Relaxed structures: Imma BaAg2(011) on Fm-3m Au(111)

2 cells of BaAg2(011) on 8 of Au(111), with [100] along [1-21]; the film is strained by +1.7% and +0.6% in the plane and −1.1% along its normal. The learned potential PET-MAD placed the film on the substrate, for up to three pairs of terminations. DFT then relaxed up to 6 Å on each side of the interface, with the rest of the substrate held and the rest of the film rigid, and the same atoms of each slab alone.

The interface (16 Ag, 40 Au and 8 Ba atoms), relaxed in r2SCAN+rVV10:
64
Lattice="0 5.0357 0 -11.6294 0 0 0 0 34.56" pbc="T T F"
Au -11.628 1.676 6.622
Au -8.721 1.676 6.622
Au -5.813 1.676 6.622
Au -2.906 1.676 6.622
Au -10.174 4.194 6.622
Au -7.267 4.194 6.622
Au -4.359 4.194 6.622
Au -1.452 4.194 6.622
Au -10.176 2.514 9.05
Au -7.268 2.514 9.05
Au -4.361 2.514 9.05
Au -1.454 2.514 9.05
Au -8.722 5.032 9.05
Au -5.814 5.032 9.05
Au -2.907 5.032 9.05
Au 0 5.032 9.05
Au -10.176 0.839 11.421
Au -7.268 0.839 11.421
Au -4.361 0.839 11.421
Au -1.454 0.839 11.421
Au -8.722 3.357 11.421
Au -5.815 3.357 11.421
Au -2.907 3.357 11.421
Au 0 3.357 11.421
Au -8.745 1.658 13.77
Au -5.806 1.729 13.763
Au -2.922 1.696 13.804
Au -0.006 1.678 13.808
Au -10.148 4.168 13.786
Au -7.268 4.218 13.814
Au -4.352 4.235 13.791
Au -1.458 4.224 13.764
Au -5.765 0.14 16.18
Au -10.215 2.313 16.233
Au -7.328 2.449 16.167
Au -1.52 2.575 16.182
Au -4.412 2.707 16.229
Au -11.581 4.877 16.178
Au -2.831 0.086 16.268
Au -8.657 4.936 16.277
Ag -4.294 1.121 18.475
Ag -10.11 3.887 18.491
Ag -8.969 1.363 18.781
Ag -3.145 3.644 18.761
Ba -0.786 1.238 18.968
Ba -6.596 3.765 18.966
Ag -7.419 1.246 21.157
Ag -1.606 3.756 21.152
Ba -4.013 1.238 21.91
Ba -9.827 3.762 21.917
Ag -0.626 1.237 22.328
Ag -6.44 3.764 22.327
Ba -7.221 1.24 24.537
Ba -1.407 3.758 24.537
Ag -10.686 1.244 24.67
Ag -4.871 3.762 24.67
Ag -3.816 1.246 25.628
Ag -9.63 3.764 25.628
Ag -1.26 1.245 26.901
Ag -7.075 3.763 26.901
Ag -5.998 1.245 27.528
Ag -0.183 3.763 27.528
Ba -9.495 1.243 27.945
Ba -3.68 3.761 27.945

The strained slab of Imma BaAg2(011) alone (16 Ag and 8 Ba atoms), relaxed in r2SCAN+rVV10:
24
Lattice="0 5.0357 0 -11.6294 0 0 0 0 22.4" pbc="T T F"
Ba -1.611 1.236 6.635
Ba -7.425 3.754 6.635
Ag -5.112 1.235 7.049
Ag -10.927 3.753 7.049
Ag -9.84 1.236 7.664
Ag -4.025 3.754 7.664
Ag -7.289 1.241 8.948
Ag -1.474 3.759 8.948
Ag -0.435 1.241 9.93
Ag -6.25 3.759 9.93
Ba -3.901 1.237 10.049
Ba -9.716 3.755 10.049
Ba -7.199 1.236 12.356
Ba -1.385 3.754 12.356
Ag -10.664 1.24 12.489
Ag -4.849 3.758 12.489
Ag -3.794 1.242 13.447
Ag -9.608 3.76 13.447
Ag -1.238 1.241 14.72
Ag -7.053 3.759 14.72
Ag -5.976 1.242 15.347
Ag -0.161 3.759 15.347
Ba -9.473 1.239 15.765
Ba -3.658 3.757 15.765
